Relaxed structures from a DFT study of ZnEt2 adsorbed on Si0.5Ge0.5(100)-(2×1), with one Cl on each dimer atom

They can include metastable forms and reference structures, such as a clean host or a free molecule. Learned potentials proposed many of the starting structures, and made any amorphous part.

A slab (C4Cl8Ge28H26Si28Zn), relaxed in r2SCAN+rVV10 with the first 32 atoms held:
95
Lattice="11.0667 0 0 0 11.0667 0 0 0 35" pbc="T T F"
H 3.596 0.844 5.008
H 9.13 0.837 5.006
H 4.705 1.918 5.013
H 10.255 1.961 5.027
H 0.814 3.579 5.035
H 6.37 3.603 5.013
H 1.926 4.693 5.019
H 7.489 4.716 5.039
H 9.122 6.337 5.039
H 3.593 6.367 5
H 4.722 7.495 5.027
H 10.248 7.492 5.04
H 0.82 9.111 5.042
H 6.348 9.117 5.04
H 1.931 10.231 5.012
H 7.464 10.232 5.009
Ge 2.767 0 5.954
Ge 8.3 0 5.954
Si 0 2.767 5.954
Ge 5.533 2.767 5.954
Ge 2.767 5.533 5.954
Si 8.3 5.533 5.954
Si 0 8.3 5.954
Si 5.533 8.3 5.954
Si 1.383 1.383 7.337
Ge 6.917 1.383 7.337
Si 4.15 4.15 7.337
Ge 9.683 4.15 7.337
Si 1.383 6.917 7.337
Si 6.917 6.917 7.337
Ge 4.15 9.683 7.337
Ge 9.683 9.683 7.337
Si 2.725 2.805 8.667
Si 0.047 5.514 8.697
Ge 5.537 5.532 8.717
Ge 2.753 8.28 8.735
Si 8.259 8.301 8.681
Si 5.546 11.048 8.709
Ge 0.001 0.044 8.756
Ge 8.331 2.743 8.78
Ge 4.114 1.384 9.985
Ge 9.66 6.898 9.987
Si 1.367 4.126 10.12
Si 6.938 4.164 10.063
Si 1.399 9.7 10.057
Si 9.714 1.4 10.216
Ge 4.163 6.921 10.208
Ge 6.905 9.664 10.156
Ge 5.538 2.773 11.369
Si 8.282 5.541 11.375
Ge 11.054 8.321 11.366
Si 2.768 11.056 11.37
Si 0.035 2.767 11.564
Ge 2.728 5.492 11.591
Si 5.538 8.305 11.627
Ge 8.338 11.06 11.613
Si 1.433 1.294 12.819
Si 6.971 6.847 12.848
Si 4.102 9.767 12.839
Ge 6.834 1.414 12.927
Ge 4.219 4.098 12.935
Ge 9.657 4.23 12.862
Ge 1.295 6.965 12.919
Si 9.773 9.628 12.896
Si 5.018 0.437 14.125
Ge 3.272 2.175 14.103
Ge 7.767 3.322 14.132
Si 6.044 5.091 14.121
Ge 8.814 7.779 14.091
Ge 2.25 8.881 14.09
Si 0.482 10.607 14.077
Si 10.552 6.036 14.152
Cl 11.055 0.065 15.994
Cl 5.559 5.631 16.04
Cl 5.499 10.97 16.036
Cl 2.675 2.686 16.128
Cl 11.023 5.55 16.079
Cl 8.257 8.313 16.112
Cl 2.764 8.407 16.133
Cl 8.287 2.848 16.174
H 2.699 5.704 17.48
H 5.786 2.312 17.779
H 3.794 0.907 18.525
C 2.983 5.543 18.526
Zn 4.149 4 18.601
H 4.49 7.132 18.568
C 5.314 2.467 18.755
H 2.052 5.3 19.051
C 3.589 6.826 19.108
H 2.89 7.668 19.064
H 5.29 0.329 19.248
C 4.605 1.183 19.204
H 6.133 2.704 19.442
H 4.166 1.289 20.199
H 3.873 6.704 20.155

A slab (C4Cl8Ge28H26Si28Zn), relaxed in r2SCAN+rVV10 with the first 32 atoms held:
95
Lattice="11.0667 0 0 0 11.0667 0 0 0 35" pbc="T T F"
H 3.596 0.844 5.008
H 9.13 0.837 5.006
H 4.705 1.918 5.013
H 10.255 1.961 5.027
H 0.814 3.579 5.035
H 6.37 3.603 5.013
H 1.926 4.693 5.019
H 7.489 4.716 5.039
H 9.122 6.337 5.039
H 3.593 6.367 5
H 4.722 7.495 5.027
H 10.248 7.492 5.04
H 0.82 9.111 5.042
H 6.348 9.117 5.04
H 1.931 10.231 5.012
H 7.464 10.232 5.009
Ge 2.767 0 5.954
Ge 8.3 0 5.954
Si 0 2.767 5.954
Ge 5.533 2.767 5.954
Ge 2.767 5.533 5.954
Si 8.3 5.533 5.954
Si 0 8.3 5.954
Si 5.533 8.3 5.954
Si 1.383 1.383 7.337
Ge 6.917 1.383 7.337
Si 4.15 4.15 7.337
Ge 9.683 4.15 7.337
Si 1.383 6.917 7.337
Si 6.917 6.917 7.337
Ge 4.15 9.683 7.337
Ge 9.683 9.683 7.337
Si 2.725 2.805 8.667
Si 0.047 5.514 8.697
Ge 5.537 5.532 8.717
Ge 2.753 8.279 8.735
Si 8.259 8.301 8.682
Si 5.547 11.047 8.709
Ge 0.002 0.043 8.756
Ge 8.331 2.743 8.779
Ge 4.116 1.384 9.984
Ge 9.66 6.896 9.988
Si 1.366 4.126 10.12
Si 6.937 4.163 10.061
Si 1.4 9.7 10.058
Si 9.715 1.399 10.215
Ge 4.163 6.921 10.208
Ge 6.905 9.664 10.156
Ge 5.538 2.773 11.367
Si 8.28 5.539 11.375
Ge 11.054 8.32 11.366
Si 2.77 11.056 11.368
Si 0.035 2.765 11.563
Ge 2.731 5.489 11.591
Si 5.539 8.304 11.627
Ge 8.338 11.059 11.613
Si 1.436 1.294 12.817
Si 6.968 6.843 12.848
Si 4.106 9.769 12.838
Ge 6.834 1.414 12.925
Ge 4.22 4.095 12.935
Ge 9.653 4.225 12.86
Ge 1.296 6.961 12.919
Si 9.773 9.626 12.895
Si 5.015 0.444 14.124
Ge 3.268 2.177 14.109
Ge 7.761 3.323 14.133
Si 6.038 5.091 14.127
Si 10.545 6.035 14.143
Ge 8.81 7.779 14.089
Ge 2.249 8.883 14.08
Si 0.479 10.612 14.077
Cl 11.05 0.085 15.986
Cl 5.551 5.612 16.044
Cl 5.498 10.999 16.044
Cl 2.71 2.666 16.136
Cl 11.01 5.519 16.072
Cl 8.253 8.311 16.109
Cl 2.81 8.389 16.12
Cl 8.278 2.841 16.175
H 2.843 5.382 17.461
H 10.789 8.719 17.774
C 2.589 5.55 18.513
H 1.695 10.172 18.479
H 1.11 3.938 18.619
Zn 1.399 7.075 18.599
C 0.208 8.588 18.748
H 3.531 5.815 19.007
H 2.733 3.432 19.067
C 2.023 4.264 19.126
C 0.896 9.891 19.171
H 0.197 10.733 19.209
H 10.467 8.346 19.448
H 1.769 4.392 20.181
H 1.347 9.808 20.162

A slab (C4Cl8Ge28H26Si28Zn), relaxed in r2SCAN+rVV10 with the first 32 atoms held:
95
Lattice="11.0667 0 0 0 11.0667 0 0 0 35" pbc="T T F"
H 3.596 0.844 5.008
H 9.13 0.837 5.006
H 4.705 1.918 5.013
H 10.255 1.961 5.027
H 0.814 3.579 5.035
H 6.37 3.603 5.013
H 1.926 4.693 5.019
H 7.489 4.716 5.039
H 9.122 6.337 5.039
H 3.593 6.367 5
H 4.722 7.495 5.027
H 10.248 7.492 5.04
H 0.82 9.111 5.042
H 6.348 9.117 5.04
H 1.931 10.231 5.012
H 7.464 10.232 5.009
Ge 2.767 0 5.954
Ge 8.3 0 5.954
Si 0 2.767 5.954
Ge 5.533 2.767 5.954
Ge 2.767 5.533 5.954
Si 8.3 5.533 5.954
Si 0 8.3 5.954
Si 5.533 8.3 5.954
Si 1.383 1.383 7.337
Ge 6.917 1.383 7.337
Si 4.15 4.15 7.337
Ge 9.683 4.15 7.337
Si 1.383 6.917 7.337
Si 6.917 6.917 7.337
Ge 4.15 9.683 7.337
Ge 9.683 9.683 7.337
Si 2.725 2.805 8.667
Si 0.047 5.514 8.697
Ge 5.536 5.533 8.716
Ge 2.753 8.281 8.736
Si 8.258 8.303 8.681
Si 5.545 11.048 8.71
Ge 0.002 0.043 8.757
Ge 8.331 2.743 8.78
Ge 4.113 1.383 9.987
Ge 9.66 6.899 9.985
Si 1.366 4.126 10.12
Si 6.935 4.163 10.059
Si 1.4 9.702 10.06
Si 9.714 1.399 10.215
Ge 4.163 6.923 10.209
Ge 6.904 9.666 10.156
Ge 5.536 2.774 11.368
Si 8.278 5.542 11.368
Ge 11.053 8.322 11.366
Si 2.769 11.057 11.377
Si 0.034 2.765 11.563
Ge 2.728 5.492 11.589
Si 5.537 8.309 11.629
Ge 8.336 11.061 11.615
Si 1.433 1.298 12.826
Si 6.969 6.846 12.843
Si 4.105 9.77 12.849
Ge 6.832 1.417 12.927
Ge 4.217 4.099 12.933
Ge 9.651 4.23 12.851
Ge 1.296 6.965 12.917
Si 9.772 9.628 12.897
Si 5.016 0.448 14.132
Ge 3.269 2.183 14.115
Ge 7.762 3.331 14.126
Si 6.037 5.096 14.12
Si 10.554 6.026 14.143
Ge 8.817 7.772 14.083
Ge 2.251 8.878 14.094
Si 0.483 10.605 14.079
Cl 11.045 0.073 15.996
Cl 5.558 5.625 16.039
Cl 2.713 2.682 16.144
Cl 11.021 5.503 16.06
Cl 8.225 8.32 16.101
Cl 2.763 8.397 16.139
Cl 5.507 11.013 16.052
Cl 8.284 2.869 16.168
H 8.207 0.224 17.521
H 0.247 7.913 17.785
H 9.326 6.499 18.532
C 8.506 0.064 18.563
H 10.019 1.648 18.585
Zn 9.675 9.59 18.622
C 10.844 8.06 18.764
C 9.123 1.346 19.135
H 8.428 2.191 19.096
H 7.583 10.888 19.103
H 10.825 5.919 19.246
C 10.14 6.773 19.209
H 0.598 8.296 19.451
H 9.419 1.225 20.179
H 9.705 6.873 20.206

A slab (C4Cl8Ge28H26Si28Zn), relaxed in r2SCAN+rVV10 with the first 32 atoms held:
95
Lattice="11.0667 0 0 0 11.0667 0 0 0 35" pbc="T T F"
H 3.596 0.844 5.008
H 9.13 0.837 5.006
H 4.705 1.918 5.013
H 10.255 1.961 5.027
H 0.814 3.579 5.035
H 6.37 3.603 5.013
H 1.926 4.693 5.019
H 7.489 4.716 5.039
H 9.122 6.337 5.039
H 3.593 6.367 5
H 4.722 7.495 5.027
H 10.248 7.492 5.04
H 0.82 9.111 5.042
H 6.348 9.117 5.04
H 1.931 10.231 5.012
H 7.464 10.232 5.009
Ge 2.767 0 5.954
Ge 8.3 0 5.954
Si 0 2.767 5.954
Ge 5.533 2.767 5.954
Ge 2.767 5.533 5.954
Si 8.3 5.533 5.954
Si 0 8.3 5.954
Si 5.533 8.3 5.954
Si 1.383 1.383 7.337
Ge 6.917 1.383 7.337
Si 4.15 4.15 7.337
Ge 9.683 4.15 7.337
Si 1.383 6.917 7.337
Si 6.917 6.917 7.337
Ge 4.15 9.683 7.337
Ge 9.683 9.683 7.337
Si 2.725 2.805 8.667
Si 0.047 5.513 8.698
Ge 5.537 5.532 8.717
Ge 2.753 8.28 8.735
Si 8.259 8.301 8.682
Si 5.547 11.048 8.71
Ge 0.001 0.043 8.757
Ge 8.331 2.742 8.78
Ge 4.114 1.384 9.985
Ge 9.66 6.897 9.988
Si 1.366 4.125 10.121
Si 6.937 4.162 10.06
Si 1.399 9.701 10.059
Si 9.715 1.399 10.216
Ge 4.163 6.922 10.208
Ge 6.907 9.665 10.156
Ge 5.537 2.774 11.367
Si 8.281 5.538 11.374
Ge 11.055 8.32 11.368
Si 2.769 11.058 11.371
Si 0.034 2.764 11.566
Ge 2.729 5.49 11.59
Si 5.539 8.306 11.626
Ge 8.339 11.06 11.615
Si 1.435 1.294 12.825
Si 6.968 6.843 12.845
Si 4.106 9.771 12.837
Ge 6.833 1.416 12.926
Ge 4.22 4.098 12.934
Ge 9.653 4.226 12.862
Ge 1.296 6.961 12.92
Si 9.775 9.628 12.899
Si 5.013 0.445 14.125
Ge 3.27 2.181 14.111
Ge 7.761 3.323 14.134
Si 6.039 5.093 14.126
Ge 8.816 7.773 14.082
Ge 2.261 8.874 14.089
Si 0.489 10.601 14.081
Si 10.552 6.029 14.151
Cl 11.058 0.073 16
Cl 5.558 5.622 16.043
Cl 5.491 11.005 16.045
Cl 2.719 2.68 16.141
Cl 11.009 5.529 16.078
Cl 8.222 8.319 16.1
Cl 2.817 8.387 16.117
Cl 8.268 2.834 16.176
H 8.006 0.175 17.646
H 0.297 8.119 17.624
H 6.525 9.326 18.438
Zn 9.639 9.617 18.614
C 8.121 10.814 18.648
C 0.104 8.441 18.654
H 1.685 9.951 18.698
C 6.809 10.155 19.093
H 5.972 10.861 19.096
H 10.903 7.53 19.201
H 2.217 8.365 19.235
H 8.353 0.594 19.305
C 1.372 9.061 19.25
H 6.883 9.747 20.104
H 1.227 9.364 20.29

A slab (C4Cl8Ge28H26Si28Zn), relaxed in r2SCAN+rVV10 with the first 32 atoms held:
95
Lattice="11.0667 0 0 0 11.0667 0 0 0 35" pbc="T T F"
H 3.596 0.844 5.008
H 9.13 0.837 5.006
H 4.705 1.918 5.013
H 10.255 1.961 5.027
H 0.814 3.579 5.035
H 6.37 3.603 5.013
H 1.926 4.693 5.019
H 7.489 4.716 5.039
H 9.122 6.337 5.039
H 3.593 6.367 5
H 4.722 7.495 5.027
H 10.248 7.492 5.04
H 0.82 9.111 5.042
H 6.348 9.117 5.04
H 1.931 10.231 5.012
H 7.464 10.232 5.009
Ge 2.767 0 5.954
Ge 8.3 0 5.954
Si 0 2.767 5.954
Ge 5.533 2.767 5.954
Ge 2.767 5.533 5.954
Si 8.3 5.533 5.954
Si 0 8.3 5.954
Si 5.533 8.3 5.954
Si 1.383 1.383 7.337
Ge 6.917 1.383 7.337
Si 4.15 4.15 7.337
Ge 9.683 4.15 7.337
Si 1.383 6.917 7.337
Si 6.917 6.917 7.337
Ge 4.15 9.683 7.337
Ge 9.683 9.683 7.337
Si 2.723 2.806 8.664
Si 0.038 5.516 8.698
Ge 5.538 5.532 8.719
Ge 2.76 8.277 8.734
Si 8.258 8.3 8.683
Si 5.55 11.04 8.705
Ge 0.001 0.046 8.755
Ge 8.329 2.75 8.785
Ge 4.116 1.377 9.968
Ge 9.649 6.894 9.998
Si 1.403 9.7 10.047
Si 1.359 4.127 10.114
Si 6.941 4.177 10.076
Si 9.713 1.402 10.216
Ge 4.17 6.921 10.215
Ge 6.904 9.659 10.161
Ge 5.54 2.758 11.347
Si 8.264 5.563 11.416
Ge 11.063 8.321 11.35
Si 2.771 11.058 11.357
Si 0.028 2.776 11.565
Ge 2.721 5.49 11.58
Si 5.549 8.296 11.647
Ge 8.346 11.051 11.61
Si 1.438 1.299 12.806
Si 4.102 9.769 12.827
Ge 6.837 1.409 12.914
Ge 4.211 4.078 12.894
Ge 9.652 4.239 12.876
Si 6.982 6.877 12.933
Ge 1.283 6.956 12.911
Si 9.764 9.59 12.88
Si 0.475 10.602 14.032
Si 5.02 0.437 14.112
Ge 3.272 2.171 14.104
Ge 7.754 3.322 14.126
Si 6.005 5.065 14.108
Si 10.513 6.075 14.146
Ge 2.247 8.877 14.065
Ge 8.803 7.838 14.211
Cl 11.048 0.128 15.953
Cl 5.354 5.402 16.028
H 8.273 9.536 15.994
Cl 5.54 10.965 16.023
Cl 2.702 2.648 16.139
Cl 11.03 5.58 16.08
Cl 2.781 8.407 16.116
C 8.604 8.498 16.066
Cl 8.245 2.843 16.177
H 9.641 8.511 16.423
H 6.666 7.745 16.659
H 7.994 6.636 17.017
C 7.706 7.688 16.979
H 7.748 8.086 17.997
H 0.572 8.358 18.102
H 1.906 10.509 18.352
Cl 8.178 0.089 18.634
Zn 9.936 10.023 18.769
C 0.466 8.99 18.988
C 1.724 9.839 19.194
H 2.609 9.205 19.295
H 0.311 8.315 19.834
H 1.659 10.452 20.095

A slab (C4Cl8Ge28H26Si28Zn), relaxed in r2SCAN+rVV10 with the first 32 atoms held:
95
Lattice="11.0667 0 0 0 11.0667 0 0 0 35" pbc="T T F"
H 3.596 0.844 5.008
H 9.13 0.837 5.006
H 4.705 1.918 5.013
H 10.255 1.961 5.027
H 0.814 3.579 5.035
H 6.37 3.603 5.013
H 1.926 4.693 5.019
H 7.489 4.716 5.039
H 9.122 6.337 5.039
H 3.593 6.367 5
H 4.722 7.495 5.027
H 10.248 7.492 5.04
H 0.82 9.111 5.042
H 6.348 9.117 5.04
H 1.931 10.231 5.012
H 7.464 10.232 5.009
Ge 2.767 0 5.954
Ge 8.3 0 5.954
Si 0 2.767 5.954
Ge 5.533 2.767 5.954
Ge 2.767 5.533 5.954
Si 8.3 5.533 5.954
Si 0 8.3 5.954
Si 5.533 8.3 5.954
Si 1.383 1.383 7.337
Ge 6.917 1.383 7.337
Si 4.15 4.15 7.337
Ge 9.683 4.15 7.337
Si 1.383 6.917 7.337
Si 6.917 6.917 7.337
Ge 4.15 9.683 7.337
Ge 9.683 9.683 7.337
Si 2.725 2.81 8.669
Si 0.055 5.511 8.697
Ge 5.532 5.532 8.717
Ge 2.753 8.273 8.737
Si 8.262 8.297 8.68
Si 5.54 11.053 8.707
Ge 0.003 0.041 8.754
Ge 8.329 2.748 8.781
Ge 4.117 1.395 9.989
Ge 9.671 6.896 9.984
Si 1.383 4.142 10.133
Si 6.927 4.162 10.065
Si 1.399 9.696 10.056
Ge 6.893 9.657 10.138
Si 9.729 1.413 10.207
Ge 4.139 6.894 10.219
Ge 5.516 2.798 11.389
Si 8.283 5.542 11.361
Ge 0.012 8.297 11.376
Si 2.76 11.065 11.359
Ge 8.332 -0.001 11.562
Si 0.064 2.773 11.564
Si 5.517 8.29 11.603
Ge 2.742 5.463 11.667
Si 1.489 1.332 12.833
Ge 9.659 4.223 12.846
Si 6.95 6.842 12.819
Si 9.76 9.645 12.829
Si 4.098 9.766 12.809
Ge 6.834 1.397 12.877
Ge 1.288 6.942 13.006
Ge 4.215 4.045 13.054
Ge 8.764 7.841 14.034
Si 0.435 10.663 14.009
Si 5.027 0.425 14.079
Ge 7.779 3.28 14.091
Si 6.103 5.078 14.134
Si 10.442 6.072 14.143
Ge 2.202 8.953 14.05
Ge 3.274 2.127 14.275
Cl 2.7 5.486 15.347
Cl 10.953 0.109 15.928
Cl 5.631 10.806 15.93
Cl 8.259 2.734 16.139
Cl 6 5.686 16.097
Cl 8.314 8.444 16.069
C 2.793 2.214 16.191
Cl 10.527 5.621 16.172
Cl 2.651 8.81 16.231
H 1.879 2.804 16.27
H 2.543 1.178 16.437
H 4.118 3.788 16.884
H 4.825 2.177 16.984
C 3.899 2.743 17.092
Zn 2.039 6.445 17.176
H 3.592 2.666 18.139
H 10.615 7.649 18.541
H 0.814 8.861 18.653
C 1.523 6.822 18.994
C 0.46 7.92 19.078
H 1.161 5.894 19.443
H 2.422 7.108 19.546
H 0.18 8.117 20.117
